Relaxed structures from a DFT study of Sn on P's site at the antiphase boundary on (110) in GaP (F-43m); after sliding sideways from the ideal structure

They can include metastable forms, forms that only their symmetry keeps from distorting, and reference structures, such as a clean host or a free molecule. Many lattices were held, and may come from another functional. Learned potentials proposed many of the starting structures, and made any amorphous part.

A periodic cell with the fault and a point defect at one site (108 Ga, 107 P and 1 Sn atoms, charge -1), relaxed in r2SCAN:
216
Lattice="0 10.9329 0 -11.5961 0 0 0 0 34.8195" pbc="T T T"
P -7.731 4.302 0.938
P -3.865 4.301 0.938
P 0 4.302 0.938
P -7.73 9.768 0.938
P -3.865 9.769 0.939
P 0 9.768 0.938
Ga -9.663 2.937 0.954
Ga -5.798 2.936 0.957
Ga -1.932 2.936 0.957
Ga -9.663 8.403 0.958
Ga -5.797 8.403 0.957
Ga -1.933 8.403 0.957
Ga -7.73 0.204 2.86
Ga -3.866 0.205 2.861
Ga -0.001 0.204 2.86
P -9.664 1.57 2.891
P -5.798 1.572 2.899
P -1.933 1.572 2.899
Ga -7.73 5.671 2.861
Ga -3.866 5.669 2.861
Ga -0.001 5.671 2.861
P -9.664 7.037 2.899
P -5.797 7.037 2.898
P -1.934 7.037 2.897
Ga -9.664 2.956 4.824
Ga -5.799 2.955 4.838
Ga -1.932 2.955 4.838
P -7.731 4.316 4.779
P -3.866 4.314 4.78
P -0.001 4.316 4.779
Ga -9.664 8.422 4.836
Ga -5.797 8.421 4.834
Ga -1.935 8.421 4.834
P -7.73 9.779 4.775
P -3.866 9.783 4.779
P -0.002 9.779 4.776
P -9.664 1.502 6.725
P -5.801 1.502 6.749
P -1.932 1.502 6.749
P -9.664 6.974 6.749
P -5.797 6.972 6.746
P -1.935 6.972 6.746
Ga -7.733 0.083 6.79
Ga -3.866 0.085 6.795
Ga 0.001 0.083 6.79
Ga -7.732 5.555 6.794
Ga -3.866 5.552 6.795
Ga 0 5.555 6.794
P -9.664 2.589 8.644
Ga -11.594 4.011 8.637
Ga -7.735 4.011 8.638
Ga -3.867 4 8.635
Ga -7.731 9.476 8.639
Ga -3.867 9.477 8.642
Ga -0.002 9.475 8.639
P -5.804 2.593 8.67
P -1.93 2.593 8.67
P -9.664 8.057 8.676
P -5.798 8.055 8.671
P -1.935 8.055 8.671
Ga -9.665 1.149 10.562
Ga -5.807 1.15 10.601
Ga -1.925 1.15 10.601
P -7.73 5.243 10.648
P -3.866 5.227 10.641
P -0.003 5.242 10.647
Ga -9.664 6.6 10.602
Ga -5.79 6.593 10.588
Ga -1.943 6.593 10.588
P -7.733 10.715 10.642
P -3.866 10.739 10.635
P 0 10.714 10.641
P -9.664 2.517 12.475
P -5.802 2.528 12.537
P -1.93 2.528 12.538
P -9.664 7.988 12.523
P -5.768 7.997 12.493
P -1.965 7.996 12.493
Ga -11.592 3.893 12.588
Ga -7.737 3.893 12.588
Ga -3.866 3.891 12.587
Ga -7.709 9.329 12.555
Ga -0.023 9.329 12.554
Ga -3.866 9.39 12.559
Ga -9.664 1.08 14.372
Ga -5.812 1.161 14.491
Ga -1.92 1.161 14.491
P -7.695 5.312 14.475
P -3.866 5.268 14.5
P -0.037 5.312 14.475
Ga -9.664 6.627 14.484
Ga -5.78 6.66 14.457
Ga -1.952 6.66 14.457
P -7.712 10.681 14.458
P -3.866 10.739 14.495
P -0.02 10.681 14.458
Sn -9.663 2.527 16.426
P -5.775 2.539 16.427
P -1.956 2.538 16.427
Ga -3.866 3.88 16.426
Ga -7.634 3.986 16.426
Ga -0.097 3.984 16.426
P -9.664 7.995 16.426
P -5.792 8.002 16.426
P -1.939 8.001 16.427
Ga -7.732 9.365 16.426
Ga -3.866 9.373 16.426
Ga 0.001 9.365 16.426
Ga -5.812 1.161 18.362
Ga -1.92 1.16 18.362
P -7.695 5.312 18.378
P -3.866 5.268 18.352
P -0.036 5.312 18.378
Ga -9.664 6.627 18.369
Ga -5.779 6.66 18.396
Ga -1.952 6.66 18.396
P -7.712 10.681 18.395
P -3.866 10.739 18.358
P -0.019 10.681 18.395
Ga -9.664 1.08 18.482
P -5.801 2.529 20.315
P -1.93 2.529 20.315
Ga -11.591 3.894 20.265
Ga -7.736 3.894 20.265
Ga -3.865 3.892 20.266
P -9.663 7.989 20.329
Ga -7.708 9.329 20.298
Ga -0.022 9.329 20.298
Ga -3.865 9.39 20.294
P -9.663 2.518 20.377
P -5.766 7.997 20.36
P -1.964 7.996 20.36
P -7.729 5.244 22.205
P -3.865 5.228 22.212
P -0.001 5.244 22.205
P -11.594 10.716 22.21
P -7.732 10.716 22.21
P -3.865 10.74 22.217
Ga -9.663 1.151 22.29
Ga -5.806 1.151 22.251
Ga -1.924 1.151 22.251
Ga -9.663 6.602 22.252
Ga -5.788 6.594 22.265
Ga -1.942 6.594 22.265
P -9.663 2.59 24.208
P -5.802 2.594 24.182
P -1.928 2.594 24.183
Ga -11.593 4.013 24.215
Ga -7.733 4.013 24.215
Ga -3.865 4.001 24.218
P -9.663 8.059 24.177
P -5.796 8.057 24.181
P -1.934 8.057 24.182
Ga -7.729 9.478 24.213
Ga -3.865 9.479 24.211
Ga -0.001 9.477 24.213
Ga -11.594 0.084 26.063
Ga -7.732 0.085 26.063
Ga -3.865 0.087 26.057
P -9.663 1.504 26.127
P -5.8 1.504 26.104
P -1.93 1.504 26.104
Ga -7.731 5.557 26.058
Ga -3.865 5.553 26.058
Ga 0.001 5.557 26.058
P -9.663 6.976 26.103
P -5.796 6.973 26.106
P -1.934 6.973 26.107
Ga -9.663 2.957 28.028
Ga -5.799 2.956 28.015
Ga -1.932 2.956 28.015
Ga -9.663 8.423 28.017
Ga -5.796 8.423 28.018
Ga -1.934 8.423 28.018
P -7.73 4.318 28.074
P -3.865 4.315 28.073
P 0 4.317 28.074
P -7.729 9.781 28.077
P -3.865 9.784 28.074
P -0.001 9.781 28.077
Ga -7.73 0.205 29.994
Ga -3.865 0.207 29.992
Ga 0 0.206 29.994
P -9.663 1.572 29.961
P -5.798 1.573 29.954
P -1.932 1.573 29.954
Ga -7.73 5.672 29.992
Ga -3.865 5.67 29.992
Ga 0 5.672 29.992
P -9.663 7.038 29.954
P -5.797 7.038 29.955
P -1.934 7.038 29.955
Ga -9.663 2.938 31.899
Ga -5.798 2.937 31.896
Ga -1.932 2.937 31.896
P -7.73 4.303 31.914
P -3.865 4.302 31.914
P 0 4.303 31.914
Ga -9.663 8.403 31.895
Ga -5.797 8.404 31.896
Ga -1.933 8.404 31.896
P -7.73 9.768 31.915
P -3.865 9.77 31.914
P 0 9.768 31.915
Ga -7.73 0.202 33.837
Ga -3.865 0.203 33.836
Ga 0 0.203 33.837
P -9.663 1.57 33.836
P -5.798 1.57 33.836
P -1.932 1.57 33.836
Ga -7.73 5.67 33.836
Ga -3.865 5.669 33.836
Ga 0 5.67 33.836
P -9.663 7.037 33.836
P -5.797 7.037 33.836
P -1.933 7.037 33.836
